Relaxed structures from a DFT study of these cases:
- solid Ti(C5H4Me)2Cl2; molecular crystal, 4 formula units per primitive cell, hypothetical packing copied from the Hf analogue
- gaseous Ti(C5H4Me)2Cl2; 4 formula units per primitive cell, hypothetical packing copied from the Hf analogue

They can include metastable forms, forms that only their symmetry keeps from distorting, and reference structures, such as a clean host or a free molecule. Many lattices were held, and may come from another functional.

The crystal (TiC12H14Cl2), relaxed in rev-vdW-DF2 with the lattice free:
{"group": "Pnma", "cell": {"a": 12.087, "b": 14.894, "c": 6.425}, "sites": [["C", "8d", 0.0108, 0.1133, 0.2169], ["C", "8d", 0.0183, 0.151, 0.8713], ["C", "8d", 0.0786, 0.1525, 0.0624], ["C", "8d", 0.0854, 0.6103, 0.0894], ["C", "8d", 0.0916, 0.5872, 0.8748], ["C", "8d", 0.1851, 0.5418, 0.7662], ["Cl", "4c", 0.1272, 0.75, 0.5487], ["Cl", "4c", 0.2373, 0.25, 0.5149], ["H", "8d", 0.0318, 0.1066, 0.3811], ["H", "8d", 0.0476, 0.1757, 0.722], ["H", "8d", 0.1513, 0.6018, 0.203], ["H", "8d", 0.1621, 0.1778, 0.0846], ["H", "8d", 0.1743, 0.0318, 0.7719], ["H", "8d", 0.1887, 0.562, 0.6016], ["H", "8d", 0.2352, 0.0583, 0.3396], ["Ti", "4c", 0.0752, 0.75, 0.9031]]}

A free molecule (12 C, 2 Cl, 14 H and 1 Ti atoms), relaxed in rev-vdW-DF2:
29
pbc="F F F"
H -0.441 0.78 3.56
H -1.405 2.024 2.722
H 0.02 2.499 3.683
H -2.096 -3.01 -0.161
H -3.059 -1.766 -0.999
H -2.461 -3.186 -1.897
H 1.564 2.28 -1.301
H 3.031 0.386 -0.025
H 0.881 0.716 -2.837
H 2.348 -1.178 -1.56
H -0.409 3.04 0.357
H 1.941 0.007 2.402
H -1.711 0.058 -2.57
H 0.639 -2.975 -0.525
Cl -2.19 0.851 0.107
Cl -0.324 -1.559 1.732
C -0.385 1.728 3.006
C -2.213 -2.46 -1.105
C 1.383 1.889 -0.304
C 2.155 0.894 0.367
C 0.494 -0.148 -2.304
C 1.265 -1.144 -1.633
C 0.367 2.314 0.582
C 1.602 0.72 1.656
C -0.867 -0.513 -2.193
C 0.368 -2.107 -1.119
C 0.483 1.587 1.799
C -0.962 -1.722 -1.449
Ti -0.017 -0.005 0.012

A free molecule (12 C, 2 Cl, 14 H and 1 Ti atoms), relaxed in rev-vdW-DF2:
29
pbc="F F F"
H 2.93 -1.915 -1.165
H 2.565 -0.87 -2.561
H 2.394 -2.64 -2.702
H 0.505 3.284 2.994
H 1.426 1.756 2.963
H 1.577 2.916 1.618
H -2.378 -0.727 -1.72
H -1.815 -2.395 0.346
H -2.549 1.425 -0.785
H -2.743 -0.411 1.204
H -0.085 -0.282 -3.059
H 0.799 -2.992 0.224
H -0.503 3.058 -0.194
H -0.775 0.091 2.972
Cl 1.471 1.398 -1.214
Cl 1.661 -0.702 1.529
C 2.26 -1.779 -2.026
C 0.875 2.475 2.341
C -1.405 -1.147 -1.481
C -1.111 -2.022 -0.393
C -1.909 1.351 0.089
C -2.01 0.388 1.137
C -0.208 -0.937 -2.2
C 0.26 -2.36 -0.476
C -0.85 2.229 0.417
C -0.996 0.67 2.079
C 0.837 -1.687 -1.582
C -0.265 1.814 1.64
Ti 0.043 0.01 0.004
